Relaxed structures: BeIn2SnAs2P2

Hydrostatic pressure was applied to BeIn2SnAs2P2. The atoms and the lattice relaxed at each pressure.

BeIn2SnAs2P2 (C2), relaxed in HSE06 (our DFT code):
{"group": "C2", "cell": {"a": 12.928, "b": 5.73, "c": 5.726, "beta": 116.03}, "sites": [["As", "4c", 0.1141, 0.7749, 0.3377], ["Be", "2a", 0, 0.0164, 0], ["In", "4c", 0.2499, 0.9959, 0.7607], ["P", "4c", 0.1135, 0.2259, 0.8863], ["Sn", "2b", 0, 0.4903, 0.5]]}

BeIn2SnAs2P2 (C2), relaxed in PBEsol (our DFT code):
{"group": "C2", "cell": {"a": 12.887, "b": 5.707, "c": 5.703, "beta": 116.02}, "sites": [["As", "4c", 0.114, 0.7769, 0.3352], ["Be", "2a", 0, 0.017, 0], ["In", "4c", 0.2499, 0.9954, 0.761], ["P", "4c", 0.1135, 0.2239, 0.8879], ["Sn", "2b", 0, 0.4906, 0.5]]}

BeIn2SnAs2P2 (C2), relaxed in r2SCAN (our DFT code):
{"group": "C2", "cell": {"a": 12.946, "b": 5.738, "c": 5.735, "beta": 116.02}, "sites": [["As", "4c", 0.1143, 0.7751, 0.3377], ["Be", "2a", 0, 0.0163, 0], ["In", "4c", 0.2499, 0.9958, 0.7606], ["P", "4c", 0.1136, 0.2257, 0.8866], ["Sn", "2b", 0, 0.4906, 0.5]]}

BeIn2SnAs2P2 (C2), relaxed in LDA (VASP):
{"group": "C2", "cell": {"a": 12.794, "b": 5.666, "c": 5.663, "beta": 116.05}, "sites": [["As", "4c", 0.1141, 0.7772, 0.3353], ["Be", "2a", 0, 0.0163, 0], ["In", "4c", 0.2499, 0.9959, 0.7611], ["P", "4c", 0.1136, 0.2236, 0.8886], ["Sn", "2b", 0, 0.4903, 0.5]]}

BeIn2SnAs2P2 (C2), relaxed in HISS+SOC (our DFT code):
{"group": "C2", "cell": {"a": 12.854, "b": 5.702, "c": 5.698, "beta": 116.07}, "sites": [["As", "4c", 0.1145, 0.7734, 0.3398], ["Be", "2a", 0, 0.0159, 0], ["In", "4c", 0.2499, 0.9963, 0.7606], ["P", "4c", 0.114, 0.2273, 0.8856], ["Sn", "2b", 0, 0.49, 0.5]]}

BeIn2SnAs2P2 (C2), at 1 GPa, relaxed in HSE06 (our DFT code):
{"group": "C2", "cell": {"a": 12.87, "b": 5.702, "c": 5.698, "beta": 116.01}, "sites": [["As", "4c", 0.114, 0.7754, 0.337], ["Be", "2a", 0, 0.0163, 0], ["In", "4c", 0.2499, 0.9958, 0.7608], ["P", "4c", 0.1134, 0.2255, 0.8865], ["Sn", "2b", 0, 0.4904, 0.5]]}

BeIn2SnAs2P2 (C2), at 1 GPa, relaxed in PBEsol (our DFT code):
{"group": "C2", "cell": {"a": 12.829, "b": 5.678, "c": 5.675, "beta": 116.0}, "sites": [["As", "4c", 0.1139, 0.7774, 0.3344], ["Be", "2a", 0, 0.017, 0], ["In", "4c", 0.2499, 0.9952, 0.761], ["P", "4c", 0.1133, 0.2235, 0.888], ["Sn", "2b", 0, 0.4908, 0.5]]}

BeIn2SnAs2P2 (C2), at 1 GPa, relaxed in r2SCAN (our DFT code):
{"group": "C2", "cell": {"a": 12.888, "b": 5.71, "c": 5.706, "beta": 116.0}, "sites": [["As", "4c", 0.1142, 0.7755, 0.3371], ["Be", "2a", 0, 0.0162, 0], ["In", "4c", 0.2499, 0.9958, 0.7606], ["P", "4c", 0.1135, 0.2253, 0.8868], ["Sn", "2b", 0, 0.4907, 0.5]]}

BeIn2SnAs2P2 (C2), at 1 GPa, relaxed in LDA (VASP):
{"group": "C2", "cell": {"a": 12.738, "b": 5.639, "c": 5.636, "beta": 116.03}, "sites": [["As", "4c", 0.114, 0.7777, 0.3346], ["Be", "2a", 0, 0.0163, 0], ["In", "4c", 0.2499, 0.9957, 0.7612], ["P", "4c", 0.1134, 0.2232, 0.8886], ["Sn", "2b", 0, 0.4905, 0.5]]}

BeIn2SnAs2P2 (C2), at 1 GPa, relaxed in HISS+SOC (our DFT code):
{"group": "C2", "cell": {"a": 12.801, "b": 5.676, "c": 5.672, "beta": 116.06}, "sites": [["As", "4c", 0.1144, 0.7739, 0.3391], ["Be", "2a", 0, 0.0159, 0], ["In", "4c", 0.2499, 0.9962, 0.7607], ["P", "4c", 0.1139, 0.2269, 0.8857], ["Sn", "2b", 0, 0.4902, 0.5]]}

BeIn2SnAs2P2 (C2), at 2 GPa, relaxed in HSE06 (our DFT code):
{"group": "C2", "cell": {"a": 12.816, "b": 5.675, "c": 5.672, "beta": 116.0}, "sites": [["As", "4c", 0.1139, 0.7759, 0.3363], ["Be", "2a", 0, 0.0162, 0], ["In", "4c", 0.2499, 0.9957, 0.7608], ["P", "4c", 0.1133, 0.2251, 0.8867], ["Sn", "2b", 0, 0.4905, 0.5]]}

BeIn2SnAs2P2 (C2), at 2 GPa, relaxed in PBEsol (our DFT code):
{"group": "C2", "cell": {"a": 12.773, "b": 5.651, "c": 5.648, "beta": 115.98}, "sites": [["As", "4c", 0.1137, 0.7778, 0.3337], ["Be", "2a", 0, 0.017, 0], ["In", "4c", 0.2499, 0.995, 0.761], ["P", "4c", 0.1132, 0.2232, 0.8881], ["Sn", "2b", 0, 0.4909, 0.5]]}

BeIn2SnAs2P2 (C2), at 2 GPa, relaxed in r2SCAN (our DFT code):
{"group": "C2", "cell": {"a": 12.833, "b": 5.683, "c": 5.679, "beta": 115.99}, "sites": [["As", "4c", 0.114, 0.776, 0.3364], ["Be", "2a", 0, 0.0161, 0], ["In", "4c", 0.2499, 0.9956, 0.7607], ["P", "4c", 0.1134, 0.2249, 0.887], ["Sn", "2b", 0, 0.4908, 0.5]]}

BeIn2SnAs2P2 (C2), at 2 GPa, relaxed in LDA (VASP):
{"group": "C2", "cell": {"a": 12.686, "b": 5.614, "c": 5.611, "beta": 116.01}, "sites": [["As", "4c", 0.1139, 0.7781, 0.334], ["Be", "2a", 0, 0.0163, 0], ["In", "4c", 0.2499, 0.9955, 0.7612], ["P", "4c", 0.1133, 0.2229, 0.8887], ["Sn", "2b", 0, 0.4907, 0.5]]}

BeIn2SnAs2P2 (C2), at 2 GPa, relaxed in HISS+SOC (our DFT code):
{"group": "C2", "cell": {"a": 12.751, "b": 5.651, "c": 5.648, "beta": 116.04}, "sites": [["As", "4c", 0.1142, 0.7744, 0.3384], ["Be", "2a", 0, 0.0158, 0], ["In", "4c", 0.2499, 0.9961, 0.7607], ["P", "4c", 0.1137, 0.2265, 0.886], ["Sn", "2b", 0, 0.4903, 0.5]]}

BeIn2SnAs2P2 (C2), at 3 GPa, relaxed in HSE06 (our DFT code):
{"group": "C2", "cell": {"a": 12.765, "b": 5.65, "c": 5.647, "beta": 115.98}, "sites": [["As", "4c", 0.1137, 0.7764, 0.3357], ["Be", "2a", 0, 0.0162, 0], ["In", "4c", 0.2499, 0.9955, 0.7609], ["P", "4c", 0.1131, 0.2247, 0.8869], ["Sn", "2b", 0, 0.4906, 0.5]]}

BeIn2SnAs2P2 (C2), at 3 GPa, relaxed in PBEsol (our DFT code):
{"group": "C2", "cell": {"a": 12.721, "b": 5.626, "c": 5.622, "beta": 115.96}, "sites": [["As", "4c", 0.1136, 0.7783, 0.333], ["Be", "2a", 0, 0.017, 0], ["In", "4c", 0.2499, 0.9948, 0.761], ["P", "4c", 0.1131, 0.2228, 0.8882], ["Sn", "2b", 0, 0.4911, 0.5]]}

BeIn2SnAs2P2 (C2), at 3 GPa, relaxed in r2SCAN (our DFT code):
{"group": "C2", "cell": {"a": 12.781, "b": 5.657, "c": 5.654, "beta": 115.97}, "sites": [["As", "4c", 0.1139, 0.7764, 0.3358], ["Be", "2a", 0, 0.016, 0], ["In", "4c", 0.2499, 0.9955, 0.7607], ["P", "4c", 0.1132, 0.2246, 0.8871], ["Sn", "2b", 0, 0.4909, 0.5]]}

BeIn2SnAs2P2 (C2), at 3 GPa, relaxed in LDA (VASP):
{"group": "C2", "cell": {"a": 12.637, "b": 5.59, "c": 5.587, "beta": 116.0}, "sites": [["As", "4c", 0.1138, 0.7785, 0.3333], ["Be", "2a", 0, 0.0164, 0], ["In", "4c", 0.2499, 0.9953, 0.7612], ["P", "4c", 0.1131, 0.2226, 0.8888], ["Sn", "2b", 0, 0.4909, 0.5]]}

BeIn2SnAs2P2 (C2), at 3 GPa, relaxed in HISS+SOC (our DFT code):
{"group": "C2", "cell": {"a": 12.704, "b": 5.627, "c": 5.624, "beta": 116.03}, "sites": [["As", "4c", 0.1141, 0.7749, 0.3378], ["Be", "2a", 0, 0.0157, 0], ["In", "4c", 0.2499, 0.996, 0.7607], ["P", "4c", 0.1136, 0.2261, 0.8862], ["Sn", "2b", 0, 0.4903, 0.5]]}
